Relaxed surfaces of KBa3Li4H11 (P212121)

Miller indices refer to the conventional cell with roughly a = 11.4 Å, b = 11.4 Å, c = 8.0 Å. A slab's termination, or an adsorbate's site, needn't be the most stable one. Unless it was free, the lattice is the bulk crystal's, which may come from another functional.

A (001) slab (24 Ba, 88 H, 8 K and 32 Li atoms), relaxed in r2SCAN:
152
Lattice="11.2775 0 0 0 11.306 0 0 0 32.2168" pbc="T T F"
Li 3.266 2.799 7.935
H 4.413 4.341 7.976
Li 8.087 8.595 7.996
Li 5.473 11.048 8.031
H 4.535 1.415 8.132
Li 5.625 5.7 8.13
H 6.937 6.987 8.061
H 9.732 9.377 8.15
H 1.629 1.993 8.183
H 6.997 10.042 8.227
H 4.201 9.854 8.337
Ba 2.877 0.138 9.833
H 8.543 2.704 9.805
H 11.264 5.617 9.912
H 5.731 0.07 10.039
Ba 5.737 2.801 10.011
K 2.745 5.724 10.043
Ba 11.116 8.349 10.014
Ba 0.094 2.874 10.094
H 5.546 5.632 10.064
K 8.425 5.663 10.127
H 8.351 8.441 10.09
Ba 5.609 8.546 10.063
Ba 8.553 11.132 10.053
H 3.02 3.008 10.16
H 2.485 8.702 10.238
H 0.127 11.175 10.16
H 7.068 1.451 11.949
H 9.953 1.464 11.936
H 4.358 1.627 11.95
Li 11.196 0.144 12.047
H 1.397 1.425 11.981
Li 8.501 2.737 12.03
Li 5.73 5.83 12.022
H 7.05 9.845 11.985
H 10.025 9.795 11.968
H 4.219 9.912 12.032
Li 5.693 0.032 12.05
Li 2.719 2.704 12.072
H 1.397 4.218 12.117
H 6.894 4.204 12.1
H 9.871 4.176 12.131
Li 11.237 5.657 12.07
H 4.207 7.013 12.095
H 9.878 7.081 12.089
Li 2.914 8.356 12.055
Li 8.419 8.394 12.079
H 6.998 7.101 12.189
H 1.317 7.166 12.174
H 2.925 2.984 13.983
Ba 8.363 5.548 13.995
H 5.521 5.565 13.988
H 2.766 8.507 14.032
K 8.529 11.236 14.001
H 0.105 11.253 13.982
K 2.895 0.057 14.121
Ba 0.01 2.747 14.09
Ba 5.649 2.754 14.077
H 8.449 2.779 14.133
Ba 5.615 8.545 14.081
Ba 11.256 8.541 14.079
H 5.743 0.044 14.158
Ba 2.727 5.74 14.181
H 11.155 5.72 14.177
H 8.529 8.307 14.173
H 7.002 4.035 16.032
H 1.387 4.195 16.024
H 4.278 4.195 16.031
H 7.046 7.038 16.049
H 1.222 7.109 16.042
H 4.21 7.124 16.042
Li 2.853 2.9 16.108
Li 8.638 2.952 16.118
H 9.901 4.268 16.057
Li 0.099 5.476 16.129
Li 5.578 5.626 16.114
Li 2.786 8.553 16.109
Li 8.278 8.605 16.099
Li 5.54 11.129 16.088
Li 0.06 11.279 16.102
H 9.871 1.385 16.168
H 1.429 1.471 16.175
H 4.417 1.456 16.175
H 9.915 9.688 16.185
H 1.361 9.848 16.186
H 4.252 9.848 16.193
H 7.016 9.921 16.16
Ba 2.912 0.087 18.036
H 5.761 0.067 18.04
H 8.387 2.654 18.044
Ba 0.024 2.892 18.136
Ba 5.66 2.888 18.138
K 2.744 5.71 18.095
H 11.173 5.697 18.059
Ba 5.628 8.4 18.127
H 8.467 8.432 18.084
Ba 11.267 8.407 18.14
H 2.872 2.854 18.185
H 5.533 5.6 18.235
K 8.388 5.583 18.216
H 2.714 8.637 18.234
H 0.118 11.218 18.228
Ba 8.553 11.201 18.222
H 9.918 1.448 20.028
H 4.322 1.513 20.042
Li 5.679 0.004 20.147
H 1.432 1.36 20.121
H 7.038 1.428 20.127
Li 8.498 2.741 20.138
Li 2.92 8.357 20.145
H 7.045 9.829 20.086
H 4.241 9.871 20.099
H 10.022 9.857 20.116
Li 11.186 0.177 20.195
Li 2.725 2.703 20.162
H 6.892 4.142 20.249
H 9.866 4.192 20.232
H 1.42 4.259 20.185
Li 11.223 5.685 20.166
Li 5.721 5.797 20.17
H 4.242 7.078 20.236
Li 8.415 8.39 20.187
H 6.964 7.117 20.28
H 9.848 7.104 20.268
H 1.281 7.28 20.267
H 3.154 3.049 21.978
K 8.491 0.01 22.09
H 8.565 2.788 22.127
H 5.512 5.522 22.056
Ba 5.545 8.527 22.123
H 2.619 8.661 22.057
K 2.894 0.071 22.173
Ba 5.8 2.696 22.203
Ba 0.029 2.893 22.154
Ba 8.364 5.479 22.164
H 11.185 5.723 22.178
Ba 11.18 8.454 22.206
H 0.092 11.286 22.153
H 5.652 11.27 22.305
Ba 2.762 5.791 22.384
H 8.373 8.357 22.411
H 1.438 4.201 23.879
H 9.919 4.389 23.99
H 4.01 7.646 24.033
Li 0.014 0.047 24.087
H 7.184 3.724 24.067
H 1.104 7.068 24.085
H 9.979 1.334 24.155
Li 8.829 2.942 24.22
Li 0.166 5.395 24.185
H 1.226 9.994 24.241
Li 2.373 8.452 24.282
